Relaxed crystal structures

Y5Ir2Te2 (Cmce), relaxed in r2SCAN+rVV10:
{"group": "Cmce", "cell": {"a": 15.602, "b": 7.735, "c": 7.708}, "sites": [["Y", "4a", 0, 0, 0], ["Y", "16g", 0.1175, 0.1603, 0.3412], ["Ir", "8f", 0, 0.139, 0.6379], ["Te", "8d", 0.2092, 0, 0]]}

Fe3CoGa (Cm), relaxed in r2SCAN+rVV10:
{"group": "Cm", "cell": {"a": 11.708, "b": 4.109, "c": 4.997, "beta": 100.33}, "sites": [["Fe", "2a", 0, 0, 0], ["Fe", "2a", 0.0094, 0, 0.505], ["Fe", "2a", 0.2009, 0, 0.3996], ["Fe", "2a", 0.2044, 0, 0.9036], ["Fe", "2a", 0.4069, 0, 0.7894], ["Fe", "2a", 0.609, 0, 0.1965], ["Co", "2a", 0.5982, 0, 0.6959], ["Co", "2a", 0.8002, 0, 0.0942], ["Ga", "2a", 0.4037, 0, 0.2792], ["Ga", "2a", 0.7993, 0, 0.6058]]}

Fe4Ni3 (P-1), relaxed in r2SCAN+rVV10:
{"group": "P-1", "cell": {"a": 4.997, "b": 5.642, "c": 6.156, "alpha": 67.96, "beta": 89.08, "gamma": 77.41}, "sites": [["Fe", "1a", 0, 0, 0], ["Fe", "1d", 0.5, 0, 0], ["Fe", "2i", 0.0783, 0.7103, 0.4334], ["Fe", "2i", 0.2193, 0.142, 0.2932], ["Fe", "2i", 0.3646, 0.5638, 0.148], ["Ni", "2i", 0.1402, 0.4306, 0.859], ["Ni", "2i", 0.2841, 0.8572, 0.7154], ["Ni", "2i", 0.4255, 0.284, 0.5755]]}

Al2IrO6 (P42/mnm), relaxed in r2SCAN+rVV10:
{"group": "P4_2/mnm", "cell": {"a": 4.387, "c": 8.802}, "sites": [["Al", "4e", 0, 0, 0.3321], ["Ir", "2a", 0, 0, 0], ["O", "4f", 0.3032, 0.3032, 0], ["O", "8j", 0.3008, 0.3008, 0.3298]]}

Al2IrO6 (P321), relaxed in r2SCAN+rVV10:
{"group": "P321", "cell": {"a": 8.264, "c": 4.277}, "sites": [["Ir", "1a", 0, 0, 0], ["Ir", "2d", "1/3", "2/3", 0.4969], ["Al", "3e", 0.3554, 0, 0], ["Al", "3f", 0.6905, 0, 0.5], ["O", "6g", 0.1024, 0.2265, 0.2374], ["O", "6g", 0.4306, 0.5374, 0.2573], ["O", "6g", 0.2171, 0.4406, 0.7377]]}

U2C2Se (C2/c), relaxed in r2SCAN+rVV10:
{"group": "C2/c", "cell": {"a": 13.921, "b": 4.051, "c": 6.44, "beta": 101.17}, "sites": [["U", "8f", 0.1447, 0.1929, 0.15], ["C", "8f", 0.2213, 0.3727, 0.531], ["Se", "4e", 0, 0.702, 0.25]]}

U2C2Se (P-3m1), relaxed in r2SCAN+rVV10:
{"group": "P-3m1", "cell": {"a": 3.853, "c": 6.907}, "sites": [["U", "2d", "1/3", "2/3", 0.295], ["C", "2d", "1/3", "2/3", 0.6229], ["Se", "1a", 0, 0, 0]]}

Fe5B6 (Cmmm), relaxed in r2SCAN+rVV10:
{"group": "Cmmm", "cell": {"a": 2.926, "b": 20.306, "c": 2.895}, "sites": [["Fe", "2a", 0, 0, 0], ["Fe", "4i", 0, 0.3828, 0], ["Fe", "4j", 0, 0.1964, 0.5], ["B", "4i", 0, 0.2751, 0], ["B", "4j", 0, 0.09, 0.5], ["B", "4j", 0, 0.4579, 0.5]]}

Fe3CoGa (R-3m), relaxed in r2SCAN+rVV10:
{"group": "R-3m", "cell": {"a": 4.026, "c": 24.974}, "sites": [["Fe", "3a", 0, 0, 0], ["Fe", "3b", 0, 0, 0.5], ["Co", "6c", 0, 0, 0.1025], ["Fe", "6c", 0, 0, 0.2013], ["Fe", "6c", 0, 0, 0.3022], ["Ga", "6c", 0, 0, 0.4008]]}
